Relaxed structures: Pm-3m MgAu(111) on Pnma BaSi2O5(100)

2 cells of MgAu(111) on 1 of BaSi2O5(100), with [10-1] along [001]; the film is strained by −0.4% and −3.9% in the plane and +1.8% along its normal. The learned potential PET-MAD placed the film on the substrate, for up to three pairs of terminations. DFT then relaxed up to 6 Å on each side of the interface, with the rest of the substrate held and the rest of the film rigid, and the same atoms of each slab alone.

The interface (14 Au, 6 Ba, 14 Mg, 30 O and 12 Si atoms), relaxed in r2SCAN+rVV10:
76
Lattice="4.5807 0 0 0 7.658 0 0 0 46.08" pbc="T T F"
Ba 3.262 1.917 6.679
O 1.184 0.407 7.025
O 1.185 3.424 7.028
O 0.204 5.745 8
Si 0.653 4.213 8.283
Si 0.653 7.277 8.282
O 3.881 0.405 8.81
O 3.877 3.428 8.809
O 1.588 4.273 9.634
O 1.592 7.214 9.63
Si 2.921 0.359 10.133
Si 2.919 3.472 10.133
O 2.478 1.915 10.413
O 3.498 4.107 11.454
O 3.498 7.38 11.454
Ba 0.996 5.743 12.024
Ba 3.584 1.914 13.199
O 1.083 0.278 13.769
O 1.083 3.551 13.769
O 2.148 5.743 14.791
Si 1.669 4.201 15.085
Si 1.669 7.286 15.085
O 2.99 0.453 15.581
O 2.99 3.376 15.581
O 0.7 4.282 16.401
O 0.7 7.205 16.401
Si 3.959 0.372 16.897
Si 3.959 3.457 16.897
O 4.438 1.914 17.191
O 3.373 4.107 18.213
O 3.373 7.38 18.213
Ba 1.294 5.743 18.783
Ba 3.287 1.914 19.958
O 1.153 0.274 20.51
O 1.2 3.523 20.579
O 0.119 5.721 21.529
Si 0.556 7.273 21.813
Si 0.634 4.202 21.887
O 3.791 0.418 22.279
O 3.925 3.386 22.46
O 1.495 7.218 23.148
O 1.631 4.352 23.18
Si 2.817 0.408 23.585
Si 2.885 3.439 23.72
O 2.322 1.924 23.834
O 3.409 7.382 24.892
O 3.384 4.062 25.094
Ba 0.992 5.747 25.514
Mg 3.364 0.547 26.673
Mg 3.329 3.508 27.109
Au 1.043 1.928 27.755
Au 3.308 6.008 28.28
Mg 1.022 4.603 29.033
Mg 3.313 1.132 29.38
Au 1.021 7.319 29.789
Au 3.311 3.685 30.271
Mg 1.021 2.259 31.078
Mg 3.31 6.285 31.14
Au 1.02 4.931 31.943
Au 3.312 1.138 32.203
Mg 3.311 3.678 33.039
Mg 1.02 7.507 33.039
Au 1.02 2.402 33.995
Au 3.311 6.231 33.995
Mg 3.31 1.164 34.956
Mg 1.02 4.993 34.956
Au 3.309 3.744 35.904
Au 1.019 7.573 35.904
Mg 1.019 2.494 36.799
Mg 3.31 6.323 36.799
Au 3.31 1.255 37.859
Au 1.02 5.084 37.859
Mg 3.311 3.815 38.82
Mg 1.021 7.644 38.82
Au 1.021 2.564 39.458
Au 3.311 6.393 39.458

The strained slab of Pm-3m MgAu(111) alone (14 Au and 14 Mg atoms), relaxed in r2SCAN+rVV10:
28
Lattice="4.5807 0 0 0 7.658 0 0 0 25.6" pbc="T T F"
Mg 3.304 3.579 6.723
Mg 1.013 7.407 6.723
Au 1.013 2.315 7.584
Au 3.303 6.144 7.584
Mg 3.304 1.073 8.527
Mg 1.013 4.902 8.527
Au 3.304 3.672 9.6
Au 1.013 7.501 9.6
Mg 1.014 2.406 10.504
Mg 3.304 6.235 10.504
Au 3.304 1.134 11.425
Au 1.014 4.963 11.425
Mg 3.304 3.707 12.43
Mg 1.014 7.535 12.43
Au 1.014 2.43 13.386
Au 3.304 6.259 13.386
Mg 3.304 1.192 14.348
Mg 1.014 5.021 14.348
Au 3.303 3.772 15.295
Au 1.012 7.601 15.295
Mg 1.013 2.522 16.19
Mg 3.303 6.351 16.19
Au 3.304 1.283 17.25
Au 1.013 5.112 17.25
Mg 1.014 0.014 18.212
Mg 3.305 3.843 18.212
Au 1.015 2.592 18.849
Au 3.305 6.421 18.849

The interface (14 Au, 6 Ba, 14 Mg, 30 O and 12 Si atoms), relaxed in r2SCAN+rVV10:
76
Lattice="4.5807 0 0 0 7.658 0 0 0 48" pbc="T T F"
Ba 3.262 1.917 7.426
O 1.184 0.407 7.771
O 1.185 3.424 7.774
O 0.204 5.745 8.746
Si 0.653 4.213 9.029
Si 0.653 7.277 9.028
O 3.881 0.405 9.556
O 3.877 3.428 9.555
O 1.588 4.273 10.38
O 1.592 7.214 10.376
Si 2.921 0.359 10.879
Si 2.919 3.472 10.88
O 2.478 1.915 11.159
O 3.498 4.107 12.2
O 3.498 7.38 12.2
Ba 0.996 5.743 12.77
Ba 3.584 1.914 13.945
O 1.083 0.278 14.516
O 1.083 3.551 14.516
O 2.148 5.743 15.537
Si 1.669 4.201 15.831
Si 1.669 7.286 15.831
O 2.99 0.453 16.327
O 2.99 3.376 16.327
O 0.7 4.282 17.147
O 0.7 7.205 17.147
Si 3.959 0.372 17.644
Si 3.959 3.457 17.644
O 4.438 1.914 17.938
O 3.373 4.107 18.959
O 3.373 7.38 18.959
Ba 1.294 5.743 19.529
Ba 3.287 1.914 20.705
O 1.133 3.549 21.196
O 1.249 0.29 21.353
O 0.176 5.755 22.316
Si 0.559 4.173 22.528
Si 0.701 7.273 22.67
O 3.783 3.376 22.969
O 4.009 0.436 23.273
O 1.491 4.149 23.854
O 1.718 7.139 23.957
Si 2.883 3.434 24.341
Si 2.967 0.394 24.528
O 2.45 1.913 24.702
O 3.443 4.3 25.526
O 3.456 7.41 25.904
Ba 1.007 5.567 26.091
Mg 3.373 0.138 27.861
Au 1.079 1.273 28.542
Au 3.322 5.102 28.606
Mg 1.042 3.8 29.318
Au 1.03 6.441 29.873
Au 3.348 2.367 29.979
Mg 1.052 1.288 31.202
Mg 3.335 5.236 31.187
Au 3.342 0.124 32.117
Au 1.047 3.935 32.12
Mg 3.338 2.674 33.008
Mg 1.05 6.495 33.02
Au 1.05 1.408 34.027
Au 3.34 5.237 34.027
Mg 3.34 0.132 34.984
Mg 1.05 3.961 34.984
Au 3.339 2.713 35.943
Au 1.048 6.542 35.943
Mg 1.05 1.465 36.893
Mg 3.341 5.294 36.893
Au 3.338 0.217 37.815
Au 1.047 4.046 37.815
Mg 3.338 2.79 38.836
Mg 1.048 6.619 38.836
Au 1.051 1.535 39.753
Au 3.342 5.364 39.753
Mg 3.339 0.282 40.672
Mg 1.049 4.112 40.672

The strained slab of Pm-3m MgAu(111) alone (14 Au and 14 Mg atoms), relaxed in r2SCAN+rVV10:
28
Lattice="4.5807 0 0 0 7.658 0 0 0 25.6" pbc="T T F"
Au 1.057 1.261 6.752
Au 3.346 5.091 6.753
Mg 3.347 0.008 7.229
Mg 1.056 3.835 7.227
Au 3.346 2.548 8.242
Au 1.057 6.376 8.238
Mg 1.056 1.333 9.383
Mg 3.347 5.164 9.384
Au 3.347 0.1 10.272
Au 1.057 3.928 10.27
Mg 3.347 2.656 11.221
Mg 1.057 6.484 11.22
Au 1.057 1.391 12.208
Au 3.347 5.22 12.208
Mg 3.347 0.115 13.164
Mg 1.057 3.943 13.164
Au 3.346 2.696 14.124
Au 1.056 6.525 14.124
Mg 1.058 1.447 15.074
Mg 3.348 5.276 15.074
Au 3.345 0.2 15.996
Au 1.055 4.029 15.996
Mg 3.346 2.772 17.016
Mg 1.056 6.601 17.016
Au 1.059 1.518 17.933
Au 3.349 5.347 17.933
Mg 3.347 0.265 18.852
Mg 1.056 4.094 18.852
